Relaxed structures: I4/mmm Cs2HgO2(001) on P63/mmc BN(0001)

4 cells of Cs2HgO2(001) on 14 of BN(0001), with [010] along [1-100]; the film is strained by +0.5% and −0.5% in the plane and +0.1% along its normal. The learned potential PET-MAD placed the film on the substrate, for up to three pairs of terminations. DFT then relaxed up to 6 Å on each side of the interface, with the rest of the substrate held and the rest of the film rigid, and the same atoms of each slab alone.

The interface (84 B, 24 Cs, 12 Hg, 84 N and 24 O atoms), relaxed in r2SCAN+rVV10:
228
Lattice="0 4.3341 0 -17.516 0 0 0 0 53.76" pbc="T T F"
N -16.248 0.723 7.139
N -13.746 0.723 7.139
N -11.244 0.723 7.139
N -8.742 0.723 7.139
N -6.239 0.723 7.139
N -3.737 0.723 7.139
N -1.235 0.723 7.139
B -17.499 1.445 7.14
B -14.997 1.445 7.14
B -12.495 1.445 7.14
B -9.992 1.445 7.14
B -7.49 1.445 7.14
B -4.988 1.445 7.14
B -2.486 1.445 7.14
N -17.5 2.89 7.139
N -14.997 2.89 7.139
N -12.495 2.89 7.139
N -9.993 2.89 7.139
N -7.49 2.89 7.139
N -4.988 2.89 7.139
N -2.486 2.89 7.139
B -16.248 3.612 7.14
B -13.746 3.612 7.14
B -11.244 3.612 7.14
B -8.741 3.612 7.14
B -6.239 3.612 7.14
B -3.737 3.612 7.14
B -1.234 3.612 7.14
B -16.274 0.713 10.463
B -13.772 0.713 10.463
B -11.27 0.713 10.463
B -8.768 0.713 10.463
B -6.265 0.713 10.463
B -3.763 0.713 10.463
B -1.261 0.713 10.463
N -15.023 1.436 10.463
N -12.521 1.436 10.463
N -10.019 1.436 10.463
N -7.517 1.436 10.463
N -5.014 1.436 10.463
N -2.512 1.436 10.463
N -0.01 1.436 10.463
B -15.023 2.88 10.463
B -12.521 2.88 10.463
B -10.019 2.88 10.463
B -7.516 2.88 10.463
B -5.014 2.88 10.463
B -2.512 2.88 10.463
B -0.01 2.88 10.463
N -16.275 3.603 10.463
N -13.772 3.603 10.463
N -11.27 3.603 10.463
N -8.768 3.603 10.463
N -6.266 3.603 10.463
N -3.763 3.603 10.463
N -1.261 3.603 10.463
N -16.265 0.722 13.831
N -13.763 0.722 13.831
N -11.26 0.722 13.831
N -8.758 0.722 13.831
N -6.256 0.722 13.831
N -3.753 0.722 13.831
N -1.251 0.722 13.831
B -15.014 1.445 13.831
B -12.511 1.445 13.831
B -10.009 1.445 13.831
B -7.507 1.445 13.831
B -5.005 1.445 13.831
B -2.502 1.445 13.831
B 0 1.445 13.831
N -15.014 2.889 13.831
N -12.511 2.889 13.831
N -10.009 2.889 13.831
N -7.507 2.889 13.831
N -5.005 2.889 13.831
N -2.502 2.889 13.831
N 0 2.889 13.831
B -16.265 3.612 13.831
B -13.763 3.612 13.831
B -11.26 3.612 13.831
B -8.758 3.612 13.831
B -6.256 3.612 13.831
B -3.753 3.612 13.831
B -1.251 3.612 13.831
B -16.265 0.722 17.067
B -13.763 0.722 17.067
B -11.26 0.722 17.067
B -8.758 0.722 17.067
B -6.256 0.722 17.067
B -3.753 0.722 17.067
B -1.251 0.722 17.067
N -15.014 1.445 17.067
N -12.511 1.445 17.067
N -10.009 1.445 17.067
N -7.507 1.445 17.067
N -5.005 1.445 17.067
N -2.502 1.445 17.067
N 0 1.445 17.067
B -15.014 2.889 17.067
B -12.511 2.889 17.067
B -10.009 2.889 17.067
B -7.507 2.889 17.067
B -5.005 2.889 17.067
B -2.502 2.889 17.067
B 0 2.889 17.067
N -16.265 3.612 17.067
N -13.763 3.612 17.067
N -11.26 3.612 17.067
N -8.758 3.612 17.067
N -6.256 3.612 17.067
N -3.753 3.612 17.067
N -1.251 3.612 17.067
N -16.262 0.735 20.405
N -13.76 0.735 20.404
N -11.258 0.735 20.404
N -8.755 0.734 20.404
N -6.253 0.734 20.405
N -3.75 0.733 20.404
N -1.248 0.734 20.405
B -17.514 1.457 20.404
B -15.011 1.457 20.404
B -12.509 1.457 20.404
B -10.007 1.457 20.404
B -7.504 1.456 20.404
B -5.001 1.456 20.404
B -2.499 1.456 20.404
N -17.513 2.901 20.404
N -15.01 2.902 20.405
N -12.508 2.902 20.404
N -10.006 2.901 20.404
N -7.504 2.901 20.404
N -5.002 2.901 20.404
N -2.499 2.901 20.405
B -16.262 3.624 20.404
B -13.759 3.624 20.404
B -11.257 3.624 20.404
B -8.755 3.624 20.404
B -6.253 3.623 20.404
B -3.751 3.623 20.404
B -1.248 3.623 20.404
B -16.274 0.735 23.724
B -13.769 0.735 23.723
B -11.27 0.735 23.714
B -8.765 0.735 23.729
B -6.263 0.737 23.71
B -3.761 0.736 23.73
B -1.257 0.735 23.714
N -15.022 1.456 23.73
N -12.519 1.456 23.722
N -10.018 1.457 23.728
N -7.514 1.458 23.724
N -5.013 1.458 23.725
N -2.509 1.457 23.728
N -0.008 1.457 23.723
B -15.021 2.902 23.733
B -12.519 2.9 23.743
B -10.015 2.902 23.733
B -7.515 2.902 23.738
B -5.011 2.903 23.738
B -2.512 2.902 23.734
B -0.007 2.901 23.743
N -16.272 3.624 23.738
N -13.77 3.624 23.738
N -11.267 3.624 23.735
N -8.766 3.626 23.735
N -6.263 3.626 23.733
N -3.761 3.626 23.736
N -1.259 3.624 23.735
Cs -14.988 0.336 27.094
Cs -10.606 0.363 27.099
Cs -6.23 0.391 27.104
Cs -1.855 0.367 27.101
O -17.175 2.523 27.509
O -12.797 2.522 27.509
O -8.418 2.542 27.512
O -4.039 2.543 27.512
Hg -17.181 2.53 29.473
Hg -12.802 2.529 29.473
Hg -8.423 2.539 29.476
Hg -4.044 2.539 29.476
O -17.186 2.536 31.44
O -12.807 2.536 31.44
O -8.428 2.535 31.442
O -4.049 2.536 31.443
Cs -14.995 0.368 31.851
Cs -10.616 0.368 31.851
Cs -6.237 0.368 31.851
Cs -1.858 0.368 31.851
Cs -17.184 2.535 34.349
Cs -12.805 2.535 34.349
Cs -8.426 2.535 34.349
Cs -4.047 2.535 34.349
O -14.995 0.368 34.766
O -10.616 0.368 34.766
O -6.237 0.368 34.766
O -1.858 0.368 34.766
Hg -14.995 0.368 36.749
Hg -10.616 0.368 36.749
Hg -6.237 0.368 36.749
Hg -1.858 0.368 36.749
O -14.995 0.368 38.733
O -10.616 0.368 38.733
O -6.237 0.368 38.733
O -1.858 0.368 38.733
Cs -17.184 2.535 39.15
Cs -12.805 2.535 39.15
Cs -8.426 2.535 39.15
Cs -4.047 2.535 39.15
Cs -14.995 0.368 41.648
Cs -10.616 0.368 41.648
Cs -6.237 0.368 41.648
Cs -1.858 0.368 41.648
O -17.184 2.535 42.065
O -12.805 2.535 42.065
O -8.426 2.535 42.065
O -4.047 2.535 42.065
Hg -17.181 2.54 44.033
Hg -12.802 2.54 44.033
Hg -8.423 2.54 44.033
Hg -4.044 2.54 44.033
O -17.176 2.544 45.998
O -12.797 2.544 45.998
O -8.418 2.544 45.998
O -4.039 2.544 45.998
Cs -14.99 0.374 46.557
Cs -10.611 0.374 46.557
Cs -6.232 0.374 46.557
Cs -1.853 0.374 46.557

The strained slab of I4/mmm Cs2HgO2(001) alone (24 Cs, 12 Hg and 24 O atoms), relaxed in r2SCAN+rVV10:
60
Lattice="0 4.3341 0 -17.516 0 0 0 0 33.6" pbc="T T F"
Cs -14.992 0.373 7.069
Cs -10.612 0.376 7.072
Cs -6.234 0.373 7.07
Cs -1.855 0.38 7.071
O -17.177 2.547 7.554
O -12.799 2.546 7.554
O -8.419 2.547 7.554
O -4.04 2.545 7.554
Hg -17.183 2.541 9.52
Hg -12.804 2.541 9.52
Hg -8.424 2.541 9.52
Hg -4.045 2.54 9.52
O -17.188 2.535 11.486
O -12.808 2.536 11.486
O -8.429 2.536 11.486
O -4.05 2.536 11.486
Cs -14.996 0.367 11.913
Cs -10.617 0.367 11.913
Cs -6.238 0.367 11.913
Cs -1.859 0.367 11.913
Cs -17.185 2.534 14.411
Cs -12.806 2.534 14.411
Cs -8.427 2.534 14.411
Cs -4.048 2.534 14.411
O -14.996 0.367 14.828
O -10.617 0.367 14.828
O -6.238 0.367 14.828
O -1.859 0.367 14.828
Hg -14.996 0.367 16.812
Hg -10.617 0.367 16.812
Hg -6.238 0.367 16.812
Hg -1.859 0.367 16.812
O -14.996 0.367 18.796
O -10.617 0.367 18.796
O -6.238 0.367 18.796
O -1.859 0.367 18.796
Cs -17.185 2.534 19.212
Cs -12.806 2.534 19.212
Cs -8.427 2.534 19.212
Cs -4.048 2.534 19.212
Cs -14.996 0.367 21.71
Cs -10.617 0.367 21.71
Cs -6.238 0.367 21.71
Cs -1.859 0.367 21.71
O -17.185 2.534 22.127
O -12.806 2.534 22.127
O -8.427 2.534 22.127
O -4.048 2.534 22.127
Hg -17.181 2.539 24.095
Hg -12.802 2.539 24.095
Hg -8.423 2.539 24.095
Hg -4.044 2.539 24.095
O -17.177 2.544 26.06
O -12.797 2.544 26.06
O -8.418 2.544 26.06
O -4.04 2.544 26.06
Cs -14.99 0.374 26.619
Cs -10.611 0.374 26.619
Cs -6.232 0.374 26.619
Cs -1.853 0.374 26.619
